Relaxed surfaces of Mo3B4 (Immm)

Miller indices refer to the conventional cell with roughly a = 3.1 Å, b = 3.2 Å, c = 13.8 Å. A slab's termination, or an adsorbate's site, needn't be the most stable one. Unless it was free, the lattice is the bulk crystal's, which may come from another functional.

A (112) slab (20 B and 15 Mo atoms), relaxed in r2SCAN:
35
Lattice="4.3999 0 0 -0.0559 7.2875 0 0 0 23.9277" pbc="T T F"
B 1.173 1.564 7.36
B 0.042 5.794 7.541
B 0.082 0.214 7.66
Mo 3.361 2.136 7.685
B 3.314 4.532 7.896
Mo 2.206 6.633 7.924
Mo 1.114 3.864 8.077
B 3.418 0.762 9.381
Mo 1.179 1.438 9.648
B 2.291 5.096 9.574
Mo 0.08 5.95 9.918
Mo 3.377 3.176 10.09
B 2.272 6.81 10.132
B 1.174 3.84 10.307
B 1.243 0.113 11.499
Mo 3.444 0.789 11.693
B 0.115 4.438 11.675
Mo 2.312 5.296 11.964
Mo 1.236 2.517 12.234
B 0.109 6.155 12.252
B 3.437 3.192 12.428
B 3.45 6.753 13.621
Mo 1.303 0.13 13.838
B 2.351 3.783 13.796
Mo 0.143 4.643 14.01
Mo 3.5 1.868 14.279
B 2.332 5.497 14.354
B 1.262 2.544 14.546
Mo 3.51 6.729 15.851
Mo 2.418 3.96 16.004
B 1.309 6.061 16.031
Mo 1.319 1.17 16.242
B 0.197 3.091 16.267
B 0.181 4.799 16.387
B 3.507 1.742 16.567

A (112) slab with B2Mo beyond the crystal's formula (46 B and 34 Mo atoms), relaxed in r2SCAN:
80
Lattice="4.3999 0 0 -0.1118 14.5751 0 0 0 26.0244" pbc="T T F"
B 1.114 8.846 7.382
B 0.038 5.819 7.561
B -0.025 13.081 7.551
B 0.016 7.519 7.653
Mo 3.299 9.433 7.711
B 3.281 11.781 7.792
Mo 2.195 6.705 7.968
Mo 2.177 13.81 8.003
B 0.093 0.113 8.053
Mo 1.072 11.119 8.089
Mo 1.116 3.99 8.156
B 3.321 4.65 8.169
B 3.395 1.037 9.014
B 3.354 8.067 9.424
Mo 1.191 1.427 9.549
B 2.276 5.119 9.611
B 2.231 12.363 9.609
Mo 1.114 8.756 9.685
Mo 3.424 3.186 10.044
Mo 0.056 5.973 9.955
Mo 0.014 13.202 9.955
Mo 3.324 10.437 10.141
B 2.237 14.096 10.136
B 2.258 6.837 10.163
B 1.207 3.826 10.308
B 1.118 11.128 10.327
B 1.233 0.157 11.415
B 1.181 7.412 11.527
Mo 3.434 0.795 11.643
B 0.113 4.431 11.667
Mo 3.378 8.094 11.739
B 0.067 11.713 11.709
Mo 2.308 5.308 11.993
Mo 2.28 12.567 11.96
Mo 1.251 2.512 12.197
B 0.067 13.445 12.231
B 0.103 6.157 12.267
Mo 1.179 9.812 12.275
B 3.439 3.169 12.376
B 3.384 10.456 12.48
B 3.383 14.048 13.544
B 3.441 6.76 13.648
Mo 1.3 0.117 13.749
B 2.376 3.772 13.757
Mo 1.228 7.417 13.828
B 2.3 11.059 13.794
Mo 0.172 4.622 14.032
Mo 0.087 11.937 14.065
Mo 3.502 1.835 14.285
B 2.301 12.791 14.316
B 2.367 5.498 14.358
Mo 3.445 9.134 14.381
B 1.298 2.517 14.497
B 1.247 9.772 14.609
B 1.272 6.103 15.716
B 1.25 13.376 15.698
B 0.221 3.092 15.861
B 0.131 10.408 15.888
Mo 3.444 14.067 15.884
Mo 3.455 6.744 15.98
Mo 2.423 3.956 16.069
Mo 2.354 11.302 16.069
Mo 1.366 1.173 16.339
B 0.203 4.81 16.413
B 0.137 12.141 16.416
Mo 1.289 8.502 16.475
B 3.525 1.862 16.601
B 3.484 8.892 17.01
B 3.558 5.279 17.856
Mo 1.363 5.939 17.869
Mo 1.296 13.386 17.935
B 2.386 9.816 17.972
Mo 0.191 10.694 18.022
Mo 0.285 3.225 18.057
B 3.487 12.723 18.232
Mo 3.581 0.497 18.313
B 2.464 2.41 18.371
B 2.442 4.11 18.464
B 2.393 11.423 18.473
B 1.366 1.083 18.642

A (112) slab with B2 beyond the crystal's formula (42 B and 30 Mo atoms), relaxed in r2SCAN:
72
Lattice="7.2877 0 0 0.0675 8.7995 0 0 0 28.1211" pbc="T T F"
B 1.912 0.98 8.729
B 0.413 0.967 9.215
B 0.956 5.372 9.427
B 5.167 6.478 9.644
B 5.092 2.119 9.667
Mo 1.438 3.08 9.68
B 6.89 6.463 9.733
Mo 1.476 7.687 9.69
B 6.738 2.141 9.943
Mo 5.984 4.338 10.025
B 3.858 3.245 10.079
B 3.926 7.586 10.084
Mo 6.002 8.681 10.054
Mo 3.324 1.006 10.215
Mo 3.216 5.419 10.18
B 0.143 3.137 11.455
B 0.168 7.531 11.462
Mo 0.777 0.947 11.724
B 4.448 4.228 11.669
Mo 0.819 5.368 11.718
B 4.516 8.601 11.745
Mo 5.321 2.047 12.042
Mo 5.333 6.422 12.022
Mo 2.535 3.123 12.174
B 6.182 4.234 12.228
Mo 2.569 7.553 12.182
B 6.227 8.612 12.246
B 3.194 0.935 12.447
B 3.197 5.339 12.407
B 6.775 0.906 13.592
B 6.777 5.306 13.591
B 3.783 2.004 13.778
Mo 0.158 3.111 13.792
B 3.823 6.4 13.77
Mo 0.195 7.484 13.79
Mo 4.658 4.193 14.039
Mo 4.706 8.599 14.082
Mo 1.851 0.882 14.329
B 5.513 1.99 14.343
Mo 1.881 5.308 14.331
B 5.541 6.392 14.351
B 2.521 3.087 14.529
B 2.587 7.486 14.531
B 6.103 3.058 15.674
B 6.167 7.454 15.714
Mo 6.761 0.87 15.947
B 3.137 4.18 15.875
Mo 6.795 5.24 15.939
B 3.182 8.559 15.893
Mo 3.976 1.946 16.08
Mo 4.031 6.371 16.099
Mo 1.232 3.046 16.397
B 4.848 4.192 16.376
Mo 1.257 7.425 16.403
B 4.916 8.565 16.453
B 1.866 0.856 16.667
B 1.908 5.262 16.66
Mo 5.973 2.987 17.907
Mo 6.148 7.374 17.941
B 5.439 0.749 18.042
B 5.438 5.207 18.037
Mo 3.362 4.112 18.067
Mo 3.38 8.455 18.096
B 2.559 1.852 18.179
Mo 0.571 0.913 18.441
Mo 0.6 5.106 18.431
B 2.474 6.33 18.389
B 4.205 1.874 18.454
B 4.197 6.315 18.477
B 1.121 7.42 18.694
B 1.596 3.026 18.906
B 0.097 3.013 19.392
